Relaxed structures: Fm-3m Pt(111) on P63/mmc Nb2AlC(0001)

9 cells of Pt(111) on 7 of Nb2AlC(0001), with [01-1] along [5-4-10]; the film is strained by −1.9% and −1.9% in the plane and +2.7% along its normal. The learned potential PET-MAD placed the film on the substrate, for up to three pairs of terminations. DFT then relaxed up to 6 Å on each side of the interface, with the rest of the substrate held and the rest of the film rigid, and the same atoms of each slab alone.

The strained slab of Fm-3m Pt(111) alone (Pt54), relaxed in r2SCAN+rVV10:
54
Lattice="-1.5483 8.0452 0 -6.1932 -5.3635 0 0 0 25.6" pbc="T T F"
Pt -6.067 -3.611 7.005
Pt -4.003 -1.823 7.005
Pt -6.583 -0.929 7.005
Pt -1.939 -0.035 7.005
Pt -4.519 0.859 7.005
Pt -7.1 1.753 7.005
Pt -2.455 2.647 7.005
Pt -5.035 3.541 7.005
Pt -2.971 5.329 7.005
Pt -4.546 -3.427 9.345
Pt -2.482 -1.64 9.345
Pt -5.062 -0.746 9.345
Pt -0.417 0.148 9.345
Pt -2.998 1.042 9.345
Pt -5.578 1.936 9.345
Pt -0.934 2.83 9.345
Pt -3.514 3.724 9.345
Pt -1.45 5.512 9.345
Pt -5.603 -2.339 11.649
Pt -3.539 -0.551 11.649
Pt -6.119 0.343 11.649
Pt -1.474 1.237 11.649
Pt -4.055 2.131 11.649
Pt -6.635 3.025 11.649
Pt -1.991 3.919 11.649
Pt -4.571 4.812 11.649
Pt -2.507 6.6 11.649
Pt -6.152 -3.941 13.955
Pt -4.088 -2.153 13.955
Pt -6.668 -1.259 13.955
Pt -2.024 -0.365 13.955
Pt -4.604 0.529 13.955
Pt -7.185 1.423 13.955
Pt -2.54 2.317 13.955
Pt -5.12 3.211 13.955
Pt -3.056 4.998 13.955
Pt -4.604 -3.642 16.269
Pt -2.539 -1.854 16.269
Pt -5.12 -0.96 16.269
Pt -0.475 -0.066 16.269
Pt -3.055 0.828 16.269
Pt -5.636 1.722 16.269
Pt -0.991 2.616 16.269
Pt -3.571 3.51 16.269
Pt -1.507 5.297 16.269
Pt -5.638 -2.448 18.625
Pt -3.574 -0.66 18.625
Pt -6.154 0.234 18.625
Pt -1.509 1.128 18.625
Pt -4.09 2.021 18.625
Pt -6.67 2.915 18.625
Pt -2.026 3.809 18.625
Pt -4.606 4.703 18.625
Pt -2.542 6.491 18.625

The interface (Al14C14Nb28Pt54), relaxed in r2SCAN+rVV10:
110
Lattice="-1.5483 8.0452 0 -6.1932 -5.3635 0 0 0 38.4" pbc="T T F"
Nb -6.191 -3.577 6.519
Nb -4.642 -0.895 6.519
Nb -1.546 -0.895 6.519
Nb -6.191 1.786 6.519
Nb -3.094 1.786 6.519
Nb -4.642 4.468 6.519
Nb -1.546 4.468 6.519
C -4.642 -2.684 7.69
C -6.19 -0.003 7.69
C -3.094 -0.003 7.69
C -7.739 2.679 7.69
C -4.642 2.679 7.69
C -1.546 2.679 7.69
C -3.094 5.361 7.69
Nb -6.189 -1.789 8.941
Nb -3.092 -1.789 8.941
Nb -4.641 0.893 8.941
Nb -1.544 0.893 8.941
Nb -6.189 3.575 8.941
Nb -3.092 3.575 8.941
Nb -1.544 6.256 8.941
Al -6.193 -3.576 11.177
Al -4.645 -0.894 11.177
Al -1.548 -0.894 11.177
Al -6.193 1.788 11.177
Al -3.097 1.788 11.177
Al -4.645 4.47 11.177
Al -1.548 4.47 11.177
Nb -6.191 -1.765 13.412
Nb -3.075 -1.781 13.408
Nb -4.644 0.896 13.416
Nb -1.532 0.9 13.417
Nb -6.195 3.573 13.409
Nb -3.09 3.597 13.415
Nb -1.542 6.268 13.444
C -4.643 -2.685 14.631
C -3.078 -0.002 14.639
C -4.646 2.667 14.64
C -1.554 2.693 14.641
C -6.202 -0.016 14.704
C -7.722 2.672 14.707
C -3.098 5.376 14.704
Nb -6.203 -3.551 15.866
Nb -4.601 -0.919 15.869
Nb -1.56 -0.895 15.935
Nb -6.17 1.768 15.935
Nb -3.098 1.776 15.876
Nb -4.675 4.428 15.869
Nb -1.563 4.441 15.934
Al -2.957 -2.145 18.17
Al -5.949 -1.479 18.173
Al -3.911 0.444 18.184
Al -1.512 1.743 18.176
Al -3.843 3.173 18.177
Al -6.563 3.641 18.174
Al -1.565 6.267 18.256
Pt -6.186 -3.013 20.146
Pt -5.121 4.184 20.149
Pt -4.16 -1.174 20.151
Pt -6.724 -0.288 20.225
Pt -2.091 0.57 20.238
Pt -4.657 1.531 20.244
Pt -7.216 2.378 20.239
Pt -2.528 3.265 20.232
Pt -3.095 5.975 20.233
Pt -5.157 -4.189 22.603
Pt -3.108 -2.406 22.6
Pt -5.682 -1.522 22.599
Pt -1.034 -0.619 22.636
Pt -3.625 0.268 22.621
Pt -6.197 1.164 22.636
Pt -1.543 2.056 22.622
Pt -4.128 2.966 22.626
Pt -2.07 4.742 22.635
Pt -4.654 -2.716 24.948
Pt -2.592 -0.928 24.949
Pt -5.684 2.648 24.948
Pt -5.173 -0.04 24.953
Pt -0.521 0.863 24.954
Pt -3.105 1.753 24.953
Pt -1.042 3.541 24.951
Pt -3.624 4.439 24.956
Pt -1.557 6.224 24.963
Pt -6.182 -2.948 27.263
Pt -4.118 -1.16 27.263
Pt -6.698 -0.266 27.263
Pt -2.054 0.628 27.263
Pt -4.634 1.522 27.263
Pt -7.215 2.416 27.263
Pt -2.57 3.31 27.263
Pt -5.15 4.203 27.263
Pt -3.086 5.991 27.263
Pt -5.149 -4.14 29.578
Pt -3.085 -2.352 29.578
Pt -5.665 -1.458 29.578
Pt -1.02 -0.564 29.578
Pt -3.601 0.33 29.578
Pt -6.181 1.224 29.578
Pt -1.536 2.118 29.578
Pt -4.117 3.012 29.578
Pt -2.053 4.799 29.578
Pt -4.633 -2.647 31.933
Pt -2.568 -0.859 31.933
Pt -5.149 0.035 31.933
Pt -0.504 0.929 31.933
Pt -3.084 1.823 31.933
Pt -5.665 2.716 31.933
Pt -1.02 3.61 31.933
Pt -3.601 4.504 31.933
Pt -1.536 6.292 31.933
